Relaxed surfaces of Ti9O17 (Cm)

Miller indices refer to the conventional cell with roughly a = 5.3 Å, b = 31.4 Å, c = 3.8 Å, beta = 110.7°. A slab's termination, or an adsorbate's site, needn't be the most stable one. Unless it was free, the lattice is the bulk crystal's, which may come from another functional.

A (010) slab (17 O and 9 Ti atoms, net moment 1.7 μB), relaxed in r2SCAN:
26
Lattice="3.7546 0 0 -1.8195 4.9776 0 0 0 29.2518" pbc="T T F"
O 1.87 4.119 7.362
O 1.846 1.259 7.935
Ti -0.031 0.77 8.182
Ti 1.85 3.028 8.818
O -0.025 2.655 8.912
O 1.887 4.852 9.729
O 1.852 2.617 10.973
Ti 1.885 4.405 11.656
O 0.008 4.865 11.74
Ti 1.834 1.701 12.61
O -0.044 1.222 12.865
O 1.87 3.463 13.353
O 1.831 0.602 14.627
Ti 1.887 4.932 14.627
O 1.87 3.463 15.9
O -0.044 1.222 16.389
Ti 1.834 1.701 16.643
O 0.008 4.864 17.513
Ti 1.885 4.405 17.597
O 1.851 2.616 18.28
O 1.886 4.852 19.525
O -0.025 2.654 20.342
Ti 1.85 3.027 20.435
Ti -0.031 0.77 21.072
O 1.846 1.259 21.318
O 1.87 4.118 21.892

A (170) slab (68 O and 36 Ti atoms, net moment 6.8 μB), relaxed in r2SCAN with the first 44 atoms held:
104
Lattice="3.7546 0 0 -0.7365 23.4507 0 0 0 28.8559" pbc="T T F"
Ti 3.015 21.051 12.035
Ti 1.068 15.907 12.195
O 2.962 16.355 12.238
O 1.145 21.495 12.207
O 3.02 23.215 12.257
Ti 0.1 12.403 12.366
O 0.017 8.101 12.506
Ti 1.877 0.008 12.721
O 1.029 17.844 12.722
O 1.994 12.492 12.807
Ti 2.88 18.186 12.909
O 1.937 5.827 12.964
O 0.165 10.55 12.954
Ti 0.058 6.314 13.158
O 1.933 1.773 13.414
Ti 1.936 3.698 13.423
O 3.067 19.997 13.623
O 0.058 4.211 13.886
O 1.634 15.223 14.014
Ti 0.112 9.08 14.167
O 0.061 13.128 14.238
O 1.997 9.297 14.59
Ti 1.912 13.35 14.559
O 1.1 22.995 14.566
O 0.114 7.187 14.842
O 2.602 17.839 14.829
Ti 1.932 1.298 15.367
O 0.062 1.742 15.539
Ti 3.003 19.605 15.527
O 1.937 3.462 15.589
O 1.142 20.053 15.57
Ti 2.035 16.101 15.698
O 1.952 11.798 15.838
Ti 0.058 3.706 16.053
O 0.174 16.19 16.139
O 2.964 21.542 16.054
Ti 1.06 21.884 16.241
O 0.117 9.525 16.296
O 2.1 14.248 16.286
Ti 1.993 10.011 16.49
O 0.113 5.471 16.746
Ti 0.116 7.396 16.755
O 1.984 0.244 16.955
O 1.993 7.909 17.218
O 1.945 7.897 7.374
O -0.002 5.764 7.497
Ti 2.037 6.127 7.882
O 0.872 15.815 7.947
O 2.295 10.663 8.277
O 0.848 12.805 8.586
O 2.9 17.944 8.613
Ti 1.994 8.924 8.849
Ti 1.026 17.4 8.777
Ti 2.865 12.215 9.003
O 1.029 19.57 9.003
O 1.891 4.354 9.167
O 0.122 8.915 9.399
O 2.704 14.172 9.407
Ti 0.821 14.621 9.391
Ti 2.906 19.768 9.455
O 0.006 2.034 9.588
O 2.017 6.858 9.631
Ti 1.897 2.613 9.934
O 2.98 21.678 9.906
Ti 3.75 0.059 10.287
O 1.075 16.453 10.3
O 1.876 0.594 10.565
O -0.271 11.581 10.648
Ti 1.926 5.414 10.747
O 1.934 9.431 10.939
Ti 0.01 9.573 11.213
O 2.891 19.27 11.218
O 0.069 5.572 11.255
O 0.66 14.197 11.448
O 1.937 3.471 11.522
O -0.186 18.88 17.366
Ti 2.06 12.8 17.482
O 2.003 16.776 17.576
O 0.021 3.194 17.909
O 0.184 12.949 17.854
Ti 0.12 16.941 17.965
O 2.056 10.797 18.193
O 0.874 21.53 18.199
Ti 0.085 4.975 18.846
Ti 1.131 23.301 18.756
O 0.101 7.1 18.95
Ti 0.221 19.68 19.011
O 1.968 5.482 19.076
Ti 1.98 7.535 19.144
O 3.735 0.112 19.223
O 0.076 15.378 19.157
Ti -0.009 2.196 19.471
O 1.867 1.71 19.599
O 2.055 13.078 19.572
O 0.401 17.861 19.626
O 2.419 20.019 19.629
Ti 0.183 13.505 19.91
Ti 2.044 10.9 20.017
O 2.004 9.026 20.174
O 0.053 3.814 20.287
O 0.168 11.445 20.4
Ti 0.161 16.243 20.852
O 2.244 16.532 21.307
O 0.292 14.401 21.411

A (001) slab (51 O and 27 Ti atoms, net moment 4.9 μB), relaxed in r2SCAN with the first 26 atoms held:
78
Lattice="5.3405 0 0 -2.6702 15.6979 0 0 0 24.4486" pbc="T T F"
O 3.74 5.707 10.85
O 1.069 9.991 10.849
O 2.548 1.767 11.372
O -0.122 13.931 11.372
Ti 2.083 6.613 11.535
Ti -0.587 9.085 11.535
Ti 1.361 0 11.833
O 0.279 7.276 11.806
O 2.95 8.422 11.806
Ti 0.91 3.051 12.004
O 1.19 4.936 11.951
O -1.48 10.762 11.951
Ti -1.76 12.647 12.004
O 0.021 1.282 12.351
Ti -0.577 5.617 12.437
Ti 2.094 10.081 12.437
O 2.692 14.416 12.351
O 4.502 3.629 12.581
O 1.831 12.069 12.581
Ti 3.686 1.948 12.943
Ti 1.016 13.75 12.942
O 3.107 6.345 13.169
O 0.436 9.353 13.169
O 2.685 0 13.332
O 2.008 2.881 13.599
O -0.663 12.817 13.599
O 2.172 5.781 7.324
O -0.498 9.917 7.324
O 0.874 1.752 7.899
O -1.796 13.946 7.899
Ti 0.823 6.647 8.126
Ti 3.493 9.052 8.126
O -0.26 4.864 8.175
O -1.097 7.237 8.151
O 1.573 8.462 8.151
O 2.411 10.834 8.175
Ti 5.331 0 8.397
Ti -0.411 3.028 8.612
Ti 2.26 12.67 8.612
O 3.877 1.319 8.694
O 1.207 14.379 8.694
Ti 3.346 5.553 8.789
Ti 0.676 10.145 8.79
O 3.079 3.637 9.008
O 0.409 12.061 9.009
Ti 2.218 1.931 9.357
Ti -0.452 13.767 9.357
O 1.7 6.35 9.671
O -0.971 9.348 9.671
O 1.344 0 9.833
O 0.569 2.945 10.134
O -2.101 12.753 10.134
O -0.195 5.71 14.318
O 2.475 9.988 14.318
O 3.943 1.775 14.818
O 1.273 13.923 14.818
Ti 3.474 6.584 15.154
Ti 0.804 9.113 15.154
Ti 2.767 0 15.389
O 1.693 7.272 15.432
O -0.977 8.426 15.432
O 2.619 4.93 15.532
O -0.051 10.768 15.532
Ti 2.326 3.062 15.587
Ti -0.344 12.635 15.587
Ti 0.706 5.583 15.847
Ti 3.376 10.115 15.847
O 1.484 1.289 15.907
O -1.186 14.409 15.907
O 0.615 3.6 16.183
O -2.055 12.098 16.183
Ti 4.918 1.863 16.389
Ti 2.248 13.835 16.389
O 4.34 0 16.699
O -0.717 6.194 16.686
O 1.953 9.504 16.686
O 3.512 2.772 17.042
O 0.842 12.926 17.042

A (11-1) slab (51 O and 27 Ti atoms, net moment 5.9 μB), relaxed in r2SCAN with the first 29 atoms held:
78
Lattice="5.2998 0 0 -2.0052 15.7966 0 0 0 25.2562" pbc="T T F"
O 1.147 5.185 10.897
O 2.434 8.857 10.868
O 1.325 12.344 10.854
O -0.078 7.861 11.396
O 2.009 15.18 11.421
O 3.33 2.274 11.498
Ti -1.138 9.519 11.49
O -1.43 11.502 11.648
Ti 3.019 13.203 11.57
Ti 5.025 1.278 12.005
O 4.44 5.671 12.284
O -0.632 13.791 12.302
O 0.51 10.107 12.363
Ti 0.265 11.996 12.429
O 0.575 2.918 12.458
Ti 1.456 8.409 12.451
O 1.374 0.542 12.588
Ti 0.868 4.887 12.744
Ti 0.716 15.009 12.938
O 1.927 6.525 13.02
Ti 2.27 2.263 13.11
O 3.152 9.245 13.128
O 1.912 13.205 13.176
O 2.515 4.12 13.465
O 3.918 0.919 13.571
Ti 3.461 5.756 13.927
O -0.142 4.791 14.402
O 1.145 8.464 14.372
O 0.036 11.95 14.359
O 3.852 9.214 7.353
O 2.8 12.871 7.401
O 1.184 8.535 7.897
O -0.014 11.978 7.979
O -1.7 15.603 8.024
O 4.791 2.659 8.094
Ti 0.022 9.969 8.089
Ti -1.097 13.722 8.134
Ti 0.906 1.6 8.555
O 1.971 3.379 8.794
O 0.493 6.103 8.769
Ti 2.713 8.83 8.777
Ti 1.638 12.391 8.817
O 0.756 14.235 8.771
O 1.959 10.626 8.874
O 2.757 1.012 9.046
Ti 1.998 5.276 9.318
O 3.163 6.878 9.327
Ti 2.053 15.434 9.388
Ti 3.615 2.735 9.53
O -0.782 9.761 9.665
O 3.25 13.63 9.725
O 3.825 4.554 9.983
O -0.046 1.31 10.123
Ti -0.583 6.184 10.286
O 0.749 14.786 14.918
O 1.9 1.923 14.953
O 3.914 7.44 14.951
Ti 2.905 9.063 15.101
O 2.629 11.058 15.219
Ti 1.684 12.751 15.189
Ti 3.585 0.876 15.596
O 2.924 5.107 15.682
Ti -0.903 11.607 15.875
Ti 0.348 8.07 15.966
O 3.327 13.284 16.029
O 4.427 2.521 16.06
O 5.234 0.148 16.208
O -0.738 9.68 16.157
Ti -0.569 4.505 16.422
Ti -0.559 14.6 16.368
Ti 0.93 1.813 16.47
O 1.913 8.652 16.661
O 0.394 12.84 16.689
O 0.549 6.287 16.761
O 2.276 0.498 17.042
O 1.103 3.602 17.237
Ti 2.081 5.173 17.221
O 3.699 4.84 17.986

A (150) slab (51 O and 27 Ti atoms, net moment 5.4 μB), relaxed in r2SCAN with the first 31 atoms held:
78
Lattice="3.7546 0 0 1.0831 20.0318 0 0 0 27.1063" pbc="T T F"
O 0.969 16.023 11.314
Ti 0.968 13.847 11.414
Ti 2.845 16.471 11.587
Ti 1.804 2.575 11.819
O 0.869 9.562 11.849
O 2.845 14.277 11.955
O 1.869 0.65 12.09
Ti 2.772 6.059 12.233
O 3.698 2.59 12.269
O 0.911 6.494 12.35
Ti 0.964 11.158 12.931
Ti 2.899 19.031 13.042
O 2.733 7.882 13.075
O 2.849 11.567 13.175
Ti 0.829 8.188 13.317
O 2.901 17.052 13.393
O 0.969 13.255 13.51
O 4.784 19.175 13.496
O 1.765 2.979 13.786
O 3.338 5.082 13.913
Ti 2.845 13.418 14.008
Ti 3.616 3.144 14.139
O 1.017 9.855 14.322
O 2.901 15.043 14.985
O 3.656 1.402 15.142
O 0.551 7.526 15.151
O 2.904 19.116 15.215
Ti 2.904 16.939 15.314
Ti 4.78 19.563 15.488
Ti 3.739 5.667 15.719
O 2.804 12.654 15.75
O 0.271 1.193 7.554
O 2.565 6.526 8.019
O 1.047 17.471 7.994
O 2.542 3.38 8.138
Ti 4.794 19.278 8.139
Ti 0.719 2.691 8.375
O 2.948 19.449 8.38
O 0.855 8.548 9.05
O 0.638 4.654 9.138
Ti 2.731 7.959 9.082
Ti 2.515 5.067 9.223
Ti 0.986 16.021 9.295
O 0.994 14.253 9.478
O 2.867 16.277 9.627
O 2.741 10.098 9.684
O 1.356 1.939 10.001
O 4.763 19.703 9.968
Ti 0.868 10.244 10.151
Ti 2.883 20.022 10.29
O 2.791 6.806 10.441
O 0.933 11.974 11.03
O 2.329 4.44 11.208
O 2.836 18.331 11.272
O 1.025 17.467 15.927
O 3.774 3.74 15.977
O 1.848 5.596 16.174
Ti 1.068 9.02 16.334
O 2.93 9.55 16.358
Ti 3.722 2.099 16.924
Ti 2.883 14.239 16.992
Ti 2.879 11.38 17.095
O 1.028 10.882 17.243
O 3.729 0.078 17.303
O 1.847 2.268 17.295
O 1.02 14.719 17.302
O 2.9 16.328 17.436
O 3.655 5.898 17.725
Ti 1.023 16.738 17.72
O 1.479 7.894 17.752
Ti 1.793 6.074 17.966
O 2.918 12.872 18.191
O 1.031 18.038 18.971
O 3.712 2.149 19.126
Ti 1.831 2.725 19.143
Ti 4.8 19.938 19.135
O 1.786 4.5 19.182
O 1.834 0.313 19.59

A (130) slab (51 O and 27 Ti atoms, net moment 5.5 μB), relaxed in r2SCAN with the first 32 atoms held:
78
Lattice="3.7546 0 0 -0.852 17.383 0 0 0 28.4236" pbc="T T F"
O 1.132 14.977 11.59
O 0.165 8.646 11.845
O 0.667 12.522 11.876
Ti 0.1 10.583 12.012
Ti 0.058 1.137 12.083
O 0.114 4.817 12.3
Ti 0.112 6.824 12.402
O 1.994 10.496 12.454
O 1.997 6.862 12.876
Ti 1.068 13.885 13.198
O 0.113 2.502 13.401
O 2.962 14.283 13.41
O 0.017 0.002 13.61
O 0.061 10.535 14.02
Ti 0.116 4.276 14.147
Ti 1.912 10.617 14.401
O 1.029 15.472 14.428
O 0.117 6.419 14.539
O 1.634 12.556 14.616
Ti 2.88 15.717 14.732
O 1.993 4.573 14.771
Ti 1.993 6.793 14.905
Ti 0.112 1.314 15.023
O 1.952 8.694 14.987
O 1.997 1.658 15.351
O 0.117 3.228 16.056
O -0.687 17.115 16.085
O 2.1 10.784 16.34
O 2.602 14.66 16.371
Ti 2.035 12.721 16.507
Ti 1.993 3.275 16.578
O 2.049 6.955 16.795
O 2.066 6.524 7.096
O 2.346 10.195 7.538
Ti 2.045 8.313 7.688
O 2.01 3.133 7.829
O 0.198 8.273 7.987
Ti 2.014 4.949 8.076
O 0.139 5.03 8.493
O 0.845 12.201 8.553
Ti 2.883 11.516 8.703
O 1.996 0.536 9.018
O 0.804 15.173 9.173
Ti 1.993 2.204 9.436
O 2.016 8.225 9.572
O 2.697 13.106 9.913
Ti 0.135 8.383 9.953
O 0.112 2.575 10.129
O 2.003 4.473 10.078
O -0.25 10.38 10.099
Ti 0.846 13.598 10.146
Ti 1.012 16.499 10.346
Ti 0.127 4.604 10.438
O 0.105 6.561 10.547
O -0.782 16.954 10.85
O 1.961 1.284 11.598
Ti 2.042 8.969 16.878
O 0.152 12.571 16.935
O 0.168 9.087 17.312
Ti -0.628 15.838 17.835
O 2.013 4.559 18.016
O 1.234 16.322 17.957
O 2.04 2.056 18.103
O 1.961 12.525 18.503
Ti 2.034 6.47 18.626
Ti 0.098 12.662 18.795
O -0.217 14.456 19.018
Ti 2.062 0.511 19.118
O 2.033 8.641 19.059
O 0.19 0.012 19.158
Ti 0.15 9.214 19.212
O 0.156 6.885 19.343
Ti 2.035 3.268 19.654
O 0.095 10.914 19.698
O 0.158 3.643 20.041
O 2.051 1.681 20.54
Ti 0.157 5.455 20.616
O 2.034 5.34 20.693

A (170) slab (68 O and 36 Ti atoms, net moment 6.1 μB), relaxed in r2SCAN with the first 39 atoms held:
104
Lattice="3.7546 0 0 -0.7365 23.4507 0 0 0 27.8999" pbc="T T F"
Ti 3.015 21.051 12.035
Ti 1.068 15.907 12.195
O 2.962 16.355 12.238
O 1.145 21.495 12.207
O 3.02 23.215 12.257
Ti 0.1 12.403 12.366
O 0.017 8.101 12.506
Ti 1.877 0.008 12.721
O 1.029 17.844 12.722
O 1.994 12.492 12.807
Ti 2.88 18.186 12.909
O 1.937 5.827 12.964
O 0.165 10.55 12.954
Ti 0.058 6.314 13.158
O 1.933 1.773 13.414
Ti 1.936 3.698 13.423
O 3.067 19.997 13.623
O 0.058 4.211 13.886
O 1.634 15.223 14.014
Ti 0.112 9.08 14.167
O 0.061 13.128 14.238
O 1.997 9.297 14.59
Ti 1.912 13.35 14.559
O 1.1 22.995 14.566
O 0.114 7.187 14.842
O 2.602 17.839 14.829
Ti 1.932 1.298 15.367
O 0.062 1.742 15.539
Ti 3.003 19.605 15.527
O 1.937 3.462 15.589
O 1.142 20.053 15.57
Ti 2.035 16.101 15.698
O 1.952 11.798 15.838
Ti 0.058 3.706 16.053
O 0.174 16.19 16.139
O 2.964 21.542 16.054
Ti 1.06 21.884 16.241
O 0.117 9.525 16.296
O 2.1 14.248 16.286
O 1.941 7.9 7.37
O 0 5.739 7.524
O 1.894 2.233 7.747
Ti 0.017 1.812 7.941
Ti 2.035 6.144 7.919
O 0.868 15.756 7.941
O 0.018 0.088 8.215
O 2.295 10.657 8.273
O 0.845 12.788 8.577
O 2.899 17.883 8.572
Ti 1.028 17.354 8.753
Ti 1.988 8.916 8.854
Ti 2.866 12.2 8.999
O 1.028 19.485 9.018
O 1.884 4.468 9.231
O 0.124 8.934 9.399
O 2.7 14.145 9.427
Ti 0.819 14.591 9.397
Ti 2.902 19.673 9.462
O 2.027 6.914 9.643
Ti 1.897 2.703 9.809
O 0.018 2.166 9.878
O 2.987 21.517 10.026
Ti -0.733 23.392 10.121
O 1.076 16.434 10.292
O 1.884 0.455 10.554
O -0.264 11.578 10.65
Ti 1.931 5.483 10.83
O 1.934 9.441 10.951
Ti 0.013 9.577 11.213
O 2.889 19.249 11.236
O 0.07 5.661 11.268
O 0.656 14.191 11.458
O 1.938 3.573 11.557
Ti 1.988 10.024 16.397
Ti 0.099 7.372 16.741
O 0.079 5.431 16.892
O 1.914 0.331 17.039
O 1.975 7.97 17.245
O -0.33 18.941 17.265
Ti 2.029 12.803 17.474
O 2.011 16.666 17.629
O 0.152 12.767 17.787
O 0.005 3.187 17.935
Ti 0.149 16.81 18.14
O 2.025 10.77 18.169
O 0.867 21.563 18.156
Ti 1.101 23.299 18.785
Ti 0.059 4.973 18.901
Ti 0.151 19.683 18.927
O 0.079 7.112 18.958
Ti 1.959 7.524 19.125
O 1.945 5.507 19.168
O 0.115 15.189 19.201
O 3.71 0.111 19.269
Ti -0.031 2.186 19.487
Ti 0.146 13.478 19.546
O 0.393 17.931 19.494
O 1.844 1.718 19.634
O 2.021 13.01 19.613
O 2.368 20.06 19.577
Ti 2.013 10.83 19.973
O 1.982 8.99 20.204
O 0.024 3.791 20.325
O 0.14 11.339 20.371

A (140) slab (85 O and 45 Ti atoms, net moment 8.8 μB), relaxed in r2SCAN with the first 54 atoms held:
130
Lattice="3.7546 0 0 0.2311 37.1768 0 0 0 26.7915" pbc="T T F"
O 3.932 36.924 11.129
O 2.845 14.96 11.185
O 2.733 8.482 11.628
O 3.454 25.166 11.554
O 1.765 3.532 11.82
Ti 0.964 11.755 11.829
Ti 0.829 8.762 11.9
Ti 2.887 23.258 11.923
O 2.952 21.316 11.992
O 2.849 12.137 12.114
Ti 3.616 3.659 12.189
O 3.338 5.61 12.167
O 2.049 32.659 12.177
O 1.026 23.226 12.373
O 0.969 13.78 12.624
Ti 3.855 26.679 12.701
O 1.952 30.203 12.687
Ti 2.052 34.511 12.703
Ti 2.899 19.574 12.765
O 2.052 36.685 12.833
O 2.901 17.569 12.906
O 1.994 27.1 12.863
O 3.656 1.821 13.003
O 1.017 10.314 13.075
Ti 2.845 13.89 13.136
O 1.029 19.669 13.231
Ti 3.928 37.101 13.151
O 3.928 34.881 13.287
O 0.551 7.911 13.655
O 3.816 28.404 13.73
O 2.848 23.454 13.922
Ti 2.047 31.677 13.931
Ti 3.739 6.003 14.025
Ti 1.912 28.683 14.002
O 0.049 4.06 14.093
O 3.932 32.058 14.215
O 2.901 15.404 14.279
Ti 0.945 23.581 14.291
O 0.667 25.531 14.269
O 1.878 5.97 14.475
O 2.052 33.701 14.725
Ti 0.952 9.424 14.803
O 2.804 12.948 14.788
Ti 2.904 17.255 14.805
Ti 3.751 2.319 14.866
O 2.904 19.43 14.935
O 3.753 0.313 15.008
O 2.846 9.844 14.965
O 0.984 21.743 15.105
O 2.1 30.235 15.176
Ti 3.928 33.812 15.238
O 1.881 2.413 15.333
Ti 1.025 19.846 15.253
O 1.026 17.625 15.389
O 3.623 0.931 7.539
O 1.376 22.317 7.53
O 1.074 18.602 7.568
Ti 1.056 20.419 7.914
Ti 1.9 1.195 7.993
O 1.809 3.013 7.998
O 3.869 30.431 8.101
O 2.967 20.471 8.205
O 3.642 24.422 8.325
Ti 1.878 23.746 8.519
O 3.629 27.469 8.483
O 3.878 33.981 8.56
O 1.007 15.316 8.702
Ti 1.012 17.12 8.739
O 1.999 36.306 8.774
Ti 3.871 31.922 8.928
Ti 2.011 34.47 9.044
O 2.892 17.261 9.129
O 1.994 32.346 9.297
O 1.738 25.528 9.52
Ti 3.797 28.884 9.515
O 2.246 5.409 9.569
Ti 1.862 3.611 9.71
Ti 3.629 25.999 9.675
O 1.029 20.591 9.79
O 1.886 1.403 9.889
O 1.977 29.417 9.924
Ti 2.9 20.808 10.15
O 2.498 22.809 10.052
O 3.733 3.434 10.246
O 1 12.9 10.156
Ti 0.981 14.556 10.427
O 0.852 7.26 10.56
Ti 2.037 36.921 10.601
Ti 2.825 6.706 10.695
O 3.865 31.039 10.672
O 0.83 10.29 10.77
O 1.001 16.912 10.77
O 2.049 34.835 10.803
O 3.886 27.552 10.921
O 2.868 19.069 10.958
Ti 2.876 17.105 11.113
Ti 1.987 31.086 11.062
O 1.736 27.797 15.767
O 3.683 6.096 16.014
Ti 2.823 11.514 15.991
O 0.954 11.047 16.065
Ti 1.08 25.863 16.105
Ti 2.879 14.315 16.168
O 1.272 23.975 16.179
Ti 1.801 6.369 16.298
O 1.509 8.11 16.259
O 1.005 14.733 16.467
O 3.936 35.237 16.516
O 3.289 26.023 16.806
Ti 1.994 29.346 16.796
Ti 3.723 0.052 16.89
O 3.894 32.741 16.887
O 2.89 16.405 17.009
Ti 1.013 16.563 17.005
O 1.141 20.19 17.004
Ti 1.046 22.112 16.978
O 3.737 2.283 17.111
Ti 1.855 2.891 17.17
O 2.871 12.869 17.253
O 3.857 29.429 17.31
O 1.812 4.612 17.395
O 3.124 22.276 17.497
O 1.846 0.508 17.562
O 1.987 30.848 18.136
Ti 3.864 31.335 18.102
Ti 3.927 34.137 18.279
O 2.05 34.537 18.627
Ti 2.061 36.411 18.983
O 3.937 36.293 19.079
O 3.9 32.633 19.356
